Relaxed crystal structures

RbAgSn (I4/mmm), relaxed in r2SCAN:
{"group": "I4/mmm", "cell": {"a": 4.912, "c": 16.582}, "sites": [["Rb", "4e", 0, 0, 0.1705], ["Ag", "4c", 0, 0.5, 0], ["Sn", "4e", 0, 0, 0.4101]]}

KAuSn (C2/m), relaxed in r2SCAN:
{"group": "C2/m", "cell": {"a": 12.117, "b": 4.749, "c": 6.382, "beta": 96.78}, "sites": [["K", "4i", 0.1227, 0, 0.3618], ["Au", "4i", 0.198, 0, 0.8981], ["Sn", "4i", 0.4108, 0, 0.1427]]}

NaCuGe (I4/mmm), relaxed in r2SCAN:
{"group": "I4/mmm", "cell": {"a": 4.164, "c": 13.361}, "sites": [["Na", "4e", 0, 0, 0.1687], ["Cu", "4c", 0, 0.5, 0], ["Ge", "4e", 0, 0, 0.402]]}

KAuSn (I4/mmm), relaxed in r2SCAN:
{"group": "I4/mmm", "cell": {"a": 4.813, "c": 15.64}, "sites": [["K", "4e", 0, 0, 0.1618], ["Au", "4c", 0, 0.5, 0], ["Sn", "4e", 0, 0, 0.403]]}
